Relaxed crystal structures

LiZn2AlS4 (I-4), relaxed in HSE06:
{"group": "I-4", "cell": {"a": 5.387, "c": 10.893}, "sites": [["Zn", "2a", 0, 0, 0], ["Zn", "2c", 0, 0.5, 0.25], ["Li", "2d", 0, 0.5, 0.75], ["Al", "2b", 0, 0, 0.5], ["S", "8g", 0.2549, 0.2613, 0.1209]]}

ZnBeS2 (P-4m2), relaxed in HSE06:
{"group": "P-4m2", "cell": {"a": 3.612, "c": 10.422}, "sites": [["S", "1a", 0, 0, 0], ["Zn", "2g", 0, 0.5, 0.1386], ["S", "2f", 0.5, 0.5, 0.2783], ["Be", "2g", 0, 0.5, 0.6117], ["S", "1d", 0, 0, 0.5]]}

Zn3Be2S5 (I-4m2), relaxed in HSE06:
{"group": "I-4m2", "cell": {"a": 3.655, "c": 26.341}, "sites": [["Zn", "2a", 0, 0, 0], ["Be", "4e", 0, 0, 0.2063], ["Zn", "4e", 0, 0, 0.3915], ["S", "2c", 0, 0.5, 0.25], ["S", "4f", 0, 0.5, 0.0543], ["S", "4f", 0, 0.5, 0.6632]]}

Zn2BeS3 (P-4m2), relaxed in HSE06:
{"group": "P-4m2", "cell": {"a": 3.684, "c": 15.884}, "sites": [["S", "1a", 0, 0, 0], ["Zn", "2g", 0, 0.5, 0.0892], ["S", "2f", 0.5, 0.5, 0.1784], ["Zn", "2g", 0, 0.5, 0.7324], ["S", "2e", 0, 0, 0.3574], ["Be", "2g", 0, 0.5, 0.4282], ["S", "1c", 0.5, 0.5, 0.5]]}

ZnBeS2 (Pmm2), relaxed in HSE06:
{"group": "Pmm2", "cell": {"a": 3.615, "b": 7.259, "c": 10.339}, "sites": [["Be", "2h", 0.5, 0.2602, 0], ["S", "2g", 0, 0.2678, 0.1118], ["Zn", "1a", 0, 0, 0.237], ["Be", "1b", 0, 0.5, 0.2337], ["S", "1c", 0.5, 0, 0.3759], ["S", "1d", 0.5, 0.5, 0.3469], ["Zn", "2h", 0.5, 0.2639, 0.4998], ["S", "2g", 0, 0.2689, 0.6402], ["Zn", "1a", 0, 0, 0.7628], ["Be", "1b", 0, 0.5, 0.762], ["S", "1c", 0.5, 0, 0.9021], ["S", "1d", 0.5, 0.5, 0.8773]]}

ZnBeS2 (Cm), relaxed in HSE06:
{"group": "Cm", "cell": {"a": 26.057, "b": 3.617, "c": 7.271, "beta": 97.95}, "sites": [["Be", "2a", 0.5, 0, 0.26], ["Be", "2a", 0.501, 0, 0.7392], ["S", "2a", 0.045, 0, 0.2893], ["S", "2a", 0.0455, 0, 0.7535], ["Zn", "2a", 0.0954, 0, 0.0461], ["Be", "2a", 0.0941, 0, 0.546], ["S", "2a", 0.6512, 0, 0.0717], ["S", "2a", 0.6393, 0, 0.5694], ["Zn", "2a", 0.6994, 0, 0.3617], ["Zn", "2a", 0.7017, 0, 0.8339], ["S", "2a", 0.2552, 0, 0.3954], ["S", "2a", 0.2585, 0, 0.8566], ["Zn", "2a", 0.3049, 0, 0.1548], ["Be", "2a", 0.3062, 0, 0.6442], ["S", "2a", 0.86, 0, 0.1933], ["S", "2a", 0.8525, 0, 0.6588], ["Zn", "2a", 0.9064, 0, 0.9439], ["Be", "2a", 0.9045, 0, 0.4557], ["S", "2a", 0.4619, 0, 0.9777], ["S", "2a", 0.4509, 0, 0.4785]]}

Zn3Be2S5 (Cm), relaxed in r2SCAN:
{"group": "Cm", "cell": {"a": 26.196, "b": 3.652, "c": 7.339, "beta": 98.01}, "sites": [["Zn", "2a", 0.5, 0, 0.264], ["Zn", "2a", 0.5041, 0, 0.7419], ["S", "2a", 0.0547, 0, 0.2958], ["S", "2a", 0.0591, 0, 0.7644], ["Zn", "2a", 0.1054, 0, 0.0602], ["Be", "2a", 0.1044, 0, 0.5471], ["S", "2a", 0.6598, 0, 0.096], ["S", "2a", 0.6497, 0, 0.5618], ["Zn", "2a", 0.7038, 0, 0.8416], ["Be", "2a", 0.7019, 0, 0.3637], ["S", "2a", 0.2579, 0, 0.8634], ["S", "2a", 0.2474, 0, 0.3946], ["Zn", "2a", 0.3002, 0, 0.1639], ["Be", "2a", 0.301, 0, 0.6417], ["S", "2a", 0.8541, 0, 0.1944], ["S", "2a", 0.8467, 0, 0.6566], ["Zn", "2a", 0.899, 0, 0.9424], ["Be", "2a", 0.8982, 0, 0.4557], ["S", "2a", 0.4533, 0, 0.974], ["S", "2a", 0.4432, 0, 0.4796]]}

MgZn5Be4S10 (Cm), relaxed in r2SCAN:
{"group": "Cm", "cell": {"a": 26.292, "b": 3.667, "c": 7.396, "beta": 97.97}, "sites": [["Zn", "2a", 0.5, 0, 0.264], ["Zn", "2a", 0.5038, 0, 0.7361], ["S", "2a", 0.0542, 0, 0.2985], ["S", "2a", 0.0585, 0, 0.7548], ["Mg", "2a", 0.1071, 0, 0.0577], ["Be", "2a", 0.1051, 0, 0.5441], ["S", "2a", 0.6656, 0, 0.0969], ["S", "2a", 0.6513, 0, 0.5599], ["Zn", "2a", 0.7066, 0, 0.8369], ["Be", "2a", 0.7051, 0, 0.3653], ["S", "2a", 0.2603, 0, 0.8613], ["S", "2a", 0.2503, 0, 0.3974], ["Zn", "2a", 0.3014, 0, 0.1625], ["Be", "2a", 0.3034, 0, 0.6421], ["S", "2a", 0.8552, 0, 0.1922], ["S", "2a", 0.8488, 0, 0.6567], ["Zn", "2a", 0.9005, 0, 0.9419], ["Be", "2a", 0.8987, 0, 0.4532], ["S", "2a", 0.4547, 0, 0.9726], ["S", "2a", 0.4432, 0, 0.4767]]}

Zn3Be2S5 (Cm), relaxed in HSE06:
{"group": "Cm", "cell": {"a": 26.251, "b": 3.66, "c": 7.364, "beta": 98.01}, "sites": [["Zn", "2a", 0.5, 0, 0.264], ["Zn", "2a", 0.5044, 0, 0.7402], ["S", "2a", 0.0551, 0, 0.2965], ["S", "2a", 0.0599, 0, 0.7626], ["Zn", "2a", 0.106, 0, 0.0602], ["Be", "2a", 0.1048, 0, 0.5458], ["S", "2a", 0.6607, 0, 0.0969], ["S", "2a", 0.6497, 0, 0.5597], ["Zn", "2a", 0.7042, 0, 0.8399], ["Be", "2a", 0.7021, 0, 0.364], ["S", "2a", 0.2586, 0, 0.8614], ["S", "2a", 0.2473, 0, 0.3953], ["Zn", "2a", 0.3002, 0, 0.164], ["Be", "2a", 0.301, 0, 0.6398], ["S", "2a", 0.8544, 0, 0.1949], ["S", "2a", 0.8465, 0, 0.6539], ["Zn", "2a", 0.8989, 0, 0.9407], ["Be", "2a", 0.898, 0, 0.4552], ["S", "2a", 0.4535, 0, 0.9728], ["S", "2a", 0.4427, 0, 0.4791]]}

Zn3Be2S5 (C2), relaxed in HSE06:
{"group": "C2", "cell": {"a": 11.518, "b": 5.204, "c": 8.149, "beta": 134.33}, "sites": [["Zn", "2a", 0, 0, 0], ["Zn", "4c", 0.4064, -0.0005, 0.2103], ["Be", "4c", 0.8019, 0.0022, 0.4063], ["S", "4c", 0.1218, 0.2498, 0.3259], ["S", "2b", 0, 0.7917, 0.5], ["S", "4c", 0.208, 0.7268, 0.1208]]}

Zn3Be2S5 (P21), relaxed in HSE06:
{"group": "P2_1", "cell": {"a": 6.311, "b": 6.022, "c": 9.717, "beta": 108.97}, "sites": [["Be", "2a", 0.9298, 0, 0.7052], ["Be", "2a", 0.5262, -0.004, 0.901], ["Zn", "2a", 0.1356, -0.0009, 0.0927], ["Zn", "2a", 0.7377, -0.0003, 0.2943], ["Zn", "2a", 0.3332, -0.0006, 0.5077], ["S", "2a", 0.9217, 0.3489, 0.7014], ["S", "2a", 0.5252, 0.3511, 0.9147], ["S", "2a", 0.1601, 0.3879, 0.1142], ["S", "2a", 0.7432, 0.3885, 0.2819], ["S", "2a", 0.3107, 0.3855, 0.487]]}
